Relaxed crystal structures

Sc3Mn4Al4 (Immm), relaxed in r2SCAN:
{"group": "Immm", "cell": {"a": 4.178, "b": 6.929, "c": 13.792}, "sites": [["Sc", "2a", 0, 0, 0], ["Sc", "4j", 0.5, 0, 0.3734], ["Mn", "8l", 0, 0.3039, 0.3226], ["Al", "4h", 0, 0.1917, 0.5], ["Al", "4i", 0, 0, 0.2151]]}

ScMnPt6 (Fm-3m), relaxed in r2SCAN:
{"group": "Fm-3m", "cell": {"a": 7.899}, "sites": [["Sc", "4a", 0, 0, 0], ["Mn", "4b", 0.5, 0.5, 0.5], ["Pt", "24d", 0, 0.25, 0.25]]}

Sc2Mn3RhSi4 (P-4m2), relaxed in r2SCAN:
{"group": "P-4m2", "cell": {"a": 3.806, "c": 10.34}, "sites": [["Sc", "2g", 0, 0.5, 0.2464], ["Mn", "1a", 0, 0, 0], ["Mn", "1b", 0.5, 0.5, 0], ["Mn", "1c", 0.5, 0.5, 0.5], ["Rh", "1d", 0, 0, 0.5], ["Si", "2g", 0, 0.5, 0.6391], ["Si", "2g", 0, 0.5, 0.8646]]}
